Relaxed structures from a DFT study of the ligand transfer F* + Si(CH3)4 → CH3* + SiF(CH3)3, which hands CH3 to a top Al atom (originally bonded to 5 F) on amorphous AlF3

They can include metastable forms and reference structures, such as a clean host or a free molecule. Learned potentials proposed many of the starting structures, and made any amorphous part.

A slab (Al26C4F78H12Si), relaxed in r2SCAN+rVV10 with the first 46 atoms held:
121
Lattice="11.8 0 0 0 11.8 0 0 0 27.5" pbc="T T F"
F 4.232 4.825 6
F 7.532 1.779 6.13
F 10.342 5.325 6.443
F 2.016 9.974 6.829
F 7.903 9.888 6.899
Al 4.697 4.267 7.444
F 6.122 3.341 7.53
Al 11.364 5.458 7.707
F 3.71 11.646 7.723
Al 7.35 1.844 7.753
F 1.009 4.67 7.779
F 11.747 7.155 7.963
F 8.115 0.281 8.149
F 3.412 3.431 8.271
Al 2.283 10.611 8.316
F 5.844 1.202 8.478
F 8.47 3.032 8.482
Al 7.776 10.323 8.475
F 5.192 5.487 8.572
F 8.336 5.902 8.649
F 10.634 9.55 8.709
F 6.002 10.549 8.81
F 1.229 0.101 8.916
F 10.462 4.67 9.047
F 7.917 8.578 9.028
F 1.334 9.37 9.172
Al 4.735 11.797 9.189
F 10.519 0.716 9.45
Al 11.653 8.364 9.37
F 3.644 1.397 9.634
Al 8.75 4.389 9.651
F 3.485 10.546 9.693
F 10.215 7.314 9.765
F 1.349 2.265 10.023
F 6.98 4.283 10.031
F 1.316 7.132 9.981
Al 8.42 7.184 9.966
Al 3.026 3.008 10.056
Al 0.193 0.911 10.196
F 8.186 10.702 10.195
F 4.612 3.821 10.345
F 2.213 4.594 10.252
F 6.625 6.798 10.317
F 7.722 1.379 10.414
Al 5.566 5.362 10.387
F 4.015 6.357 10.532
F 5.33 0.183 10.874
F 8.839 5.691 10.895
F 9.274 3.347 11.008
Al 2.308 6.211 11.139
F 11.457 8.996 11.118
F 0.517 11.396 11.34
Al 8.422 0.208 11.388
F 8.62 8.217 11.443
F 11.188 1.869 11.511
F 3.241 2.462 11.78
F 0.724 5.875 11.875
F 9.886 11.09 11.887
F 5.311 9.761 12.046
F 5.828 5.049 12.15
F 2.467 7.586 12.287
Al 11.39 10.181 12.442
F 11.085 4.207 12.538
F 3.058 5.151 12.499
F 7.109 11.567 12.494
F 3.438 11.675 12.529
F 8.928 1.438 12.615
Al 10.033 2.815 12.571
F 5.276 7.356 12.631
Al 5.286 11.476 12.592
F 10.203 6.669 12.77
F 7.617 6.555 12.897
F 1.346 1.74 13.024
F 1.103 9.502 13.091
Al 8.862 7.849 13.182
Al 3.153 1.522 13.301
F 4.981 1.284 13.417
Al 11.618 5.702 13.365
F 10.149 9.131 13.374
F 7.415 8.928 13.539
Al 6.061 6.064 13.633
Al 5.514 8.852 13.612
F 8.959 3.858 13.699
F 11.587 11.423 13.807
F 10.92 2.133 14
F 0.507 7.198 13.995
Al 2.056 8.207 14.002
F 3.756 8.891 13.956
F 1.195 4.706 14.111
F 3.228 3.112 14.212
Al 2.964 4.893 14.242
F 5.513 10.588 14.189
F 4.725 5.153 14.382
Al 0.523 1.078 14.471
F 2.794 6.609 14.642
F 2.386 0.693 14.706
F 7.115 5.144 14.742
F 10.675 5.279 14.811
F 8.906 6.994 14.825
F 5.879 7.507 14.813
Al 8.895 5.145 15.002
F 1.743 8.858 15.509
F 0.322 1.312 16.084
H 1.889 4.537 16.099
H 3.668 5.044 16.319
F 8.877 4.614 16.553
C 2.763 4.607 16.754
H 0.509 6.991 16.818
H 3.002 3.596 17.081
H 3.351 7.807 17.235
H 11.6 5.571 17.623
C 0.502 6.401 17.739
Si 2.221 5.812 18.149
C 3.425 7.235 18.163
H 4.457 6.894 18.284
H 0.117 7.05 18.53
H 3.204 7.921 18.984
H 1.571 4.022 19.743
C 2.26 4.869 19.759
H 3.26 4.486 19.974
H 1.969 5.518 20.588

A slab (Al26C4F78H12Si), relaxed in r2SCAN+rVV10 with the first 46 atoms held:
121
Lattice="11.8 0 0 0 11.8 0 0 0 27.5" pbc="T T F"
F 4.232 4.825 6
F 7.532 1.779 6.13
F 10.342 5.325 6.443
F 2.016 9.974 6.829
F 7.903 9.888 6.899
Al 4.697 4.267 7.444
F 6.122 3.341 7.53
Al 11.364 5.458 7.707
F 3.71 11.646 7.723
Al 7.35 1.844 7.753
F 1.009 4.67 7.779
F 11.747 7.155 7.963
F 8.115 0.281 8.149
F 3.412 3.431 8.271
Al 2.283 10.611 8.316
F 5.844 1.202 8.478
F 8.47 3.032 8.482
Al 7.776 10.323 8.475
F 5.192 5.487 8.572
F 8.336 5.902 8.649
F 10.634 9.55 8.709
F 6.002 10.549 8.81
F 1.229 0.101 8.916
F 10.462 4.67 9.047
F 7.917 8.578 9.028
F 1.334 9.37 9.172
Al 4.735 11.797 9.189
F 10.519 0.716 9.45
Al 11.653 8.364 9.37
F 3.644 1.397 9.634
Al 8.75 4.389 9.651
F 3.485 10.546 9.693
F 10.215 7.314 9.765
F 1.349 2.265 10.023
F 6.98 4.283 10.031
F 1.316 7.132 9.981
Al 8.42 7.184 9.966
Al 3.026 3.008 10.056
Al 0.193 0.911 10.196
F 8.186 10.702 10.195
F 4.612 3.821 10.345
F 2.213 4.594 10.252
F 6.625 6.798 10.317
F 7.722 1.379 10.414
Al 5.566 5.362 10.387
F 4.015 6.357 10.532
F 5.32 0.18 10.878
F 8.839 5.691 10.894
F 9.298 3.355 11.009
Al 2.306 6.219 11.121
F 11.46 8.989 11.113
F 0.518 11.391 11.334
Al 8.425 0.207 11.389
F 8.628 8.208 11.446
F 11.201 1.865 11.515
F 3.235 2.468 11.795
F 0.751 5.858 11.906
F 9.886 11.08 11.889
F 5.309 9.756 12.051
F 5.82 5.046 12.155
F 2.483 7.556 12.308
F 3.09 5.129 12.431
Al 11.395 10.171 12.444
F 7.105 11.568 12.488
F 3.436 11.678 12.549
F 8.939 1.436 12.601
Al 10.047 2.808 12.577
F 11.131 4.183 12.574
F 5.278 7.346 12.641
Al 5.286 11.474 12.599
F 10.218 6.648 12.782
F 7.62 6.549 12.894
F 1.347 1.742 13.05
F 1.11 9.479 13.078
Al 8.871 7.833 13.186
Al 3.15 1.524 13.323
F 4.975 1.294 13.425
Al 11.634 5.688 13.4
F 10.158 9.114 13.373
F 7.425 8.921 13.539
Al 6.07 6.059 13.645
Al 5.526 8.848 13.619
F 8.973 3.861 13.68
F 11.6 11.407 13.8
F 10.918 2.115 14.011
F 0.524 7.185 14.014
Al 2.064 8.202 14.025
F 3.767 8.869 13.967
Al 2.99 4.912 14.126
F 3.22 3.146 14.247
F 1.241 4.71 14.187
F 5.522 10.583 14.188
F 4.716 5.149 14.404
Al 0.515 1.059 14.495
F 2.392 0.711 14.734
F 7.119 5.12 14.728
F 2.807 6.568 14.674
H 7.252 1.372 14.775
F 10.682 5.262 14.833
F 8.906 6.969 14.827
F 5.898 7.498 14.816
Al 8.898 5.121 15.005
F 1.748 8.879 15.509
H 8.173 0.174 15.691
C 7.756 1.185 15.726
H 8.593 1.883 15.811
H 5.184 3.051 15.977
F 0.282 1.236 16.106
H 4.69 11.796 16.343
F 8.861 4.552 16.542
C 5.651 3.014 16.965
H 6.323 3.87 17.054
C 5.337 0.001 17.223
Si 6.583 1.399 17.178
H 5.829 10.826 17.274
H 4.864 3.117 17.716
H 4.689 0.086 18.098
H 8.301 2.252 18.735
C 7.57 1.439 18.762
H 8.118 0.506 18.916
H 6.927 1.593 19.631

A slab (Al26CF77H3), relaxed in r2SCAN+rVV10 with the first 46 atoms held:
107
Lattice="11.8 0 0 0 11.8 0 0 0 27.5" pbc="T T F"
F 4.232 4.825 6
F 7.532 1.779 6.13
F 10.342 5.325 6.443
F 2.016 9.974 6.829
F 7.903 9.888 6.899
Al 4.697 4.267 7.444
F 6.122 3.341 7.53
Al 11.364 5.458 7.707
F 3.71 11.646 7.723
Al 7.35 1.844 7.753
F 1.009 4.67 7.779
F 11.747 7.155 7.963
F 8.115 0.281 8.149
F 3.412 3.431 8.271
Al 2.283 10.611 8.316
F 5.844 1.202 8.478
F 8.47 3.032 8.482
Al 7.776 10.323 8.475
F 5.192 5.487 8.572
F 8.336 5.902 8.649
F 10.634 9.55 8.709
F 6.002 10.549 8.81
F 1.229 0.101 8.916
F 10.462 4.67 9.047
F 7.917 8.578 9.028
F 1.334 9.37 9.172
Al 4.735 11.797 9.189
F 10.519 0.716 9.45
Al 11.653 8.364 9.37
F 3.644 1.397 9.634
Al 8.75 4.389 9.651
F 3.485 10.546 9.693
F 10.215 7.314 9.765
F 1.349 2.265 10.023
F 6.98 4.283 10.031
F 1.316 7.132 9.981
Al 8.42 7.184 9.966
Al 3.026 3.008 10.056
Al 0.193 0.911 10.196
F 8.186 10.702 10.195
F 4.612 3.821 10.345
F 2.213 4.594 10.252
F 6.625 6.798 10.317
F 7.722 1.379 10.414
Al 5.566 5.362 10.387
F 4.015 6.357 10.532
F 5.32 0.177 10.88
F 8.839 5.69 10.892
F 9.293 3.353 11.01
Al 2.308 6.22 11.117
F 11.463 8.988 11.113
F 0.518 11.39 11.335
Al 8.425 0.207 11.389
F 8.628 8.206 11.448
F 11.195 1.862 11.517
F 3.24 2.468 11.796
F 0.757 5.855 11.903
F 9.887 11.082 11.89
F 5.311 9.753 12.054
F 5.817 5.042 12.155
F 2.488 7.557 12.306
F 3.099 5.128 12.424
Al 11.394 10.168 12.443
F 7.106 11.57 12.494
F 3.436 11.675 12.55
F 8.934 1.436 12.611
Al 10.041 2.815 12.582
F 11.135 4.18 12.567
F 5.276 7.339 12.645
Al 5.285 11.469 12.6
F 10.228 6.652 12.769
F 7.616 6.546 12.888
F 1.352 1.741 13.044
F 1.113 9.48 13.08
Al 8.874 7.819 13.19
Al 3.154 1.523 13.321
F 4.978 1.288 13.429
Al 11.631 5.689 13.392
F 10.159 9.113 13.371
F 7.422 8.916 13.538
Al 6.078 6.05 13.645
Al 5.529 8.84 13.619
F 8.986 3.85 13.697
F 11.603 11.405 13.802
F 10.921 2.11 14.011
F 0.531 7.184 14.008
Al 2.066 8.199 14.022
F 3.769 8.866 13.968
Al 2.994 4.91 14.115
F 1.249 4.704 14.177
F 5.518 10.581 14.194
F 3.228 3.142 14.251
F 4.718 5.139 14.412
Al 0.52 1.059 14.487
F 2.391 0.712 14.734
F 7.117 5.11 14.727
F 2.813 6.563 14.671
F 10.705 5.27 14.83
F 8.913 6.97 14.821
F 5.897 7.491 14.819
Al 8.909 5.093 15.091
F 1.752 8.869 15.512
F 0.283 1.241 16.1
C 8.921 4.452 16.903
H 9.468 3.506 16.975
H 7.926 4.289 17.319
H 9.441 5.155 17.559
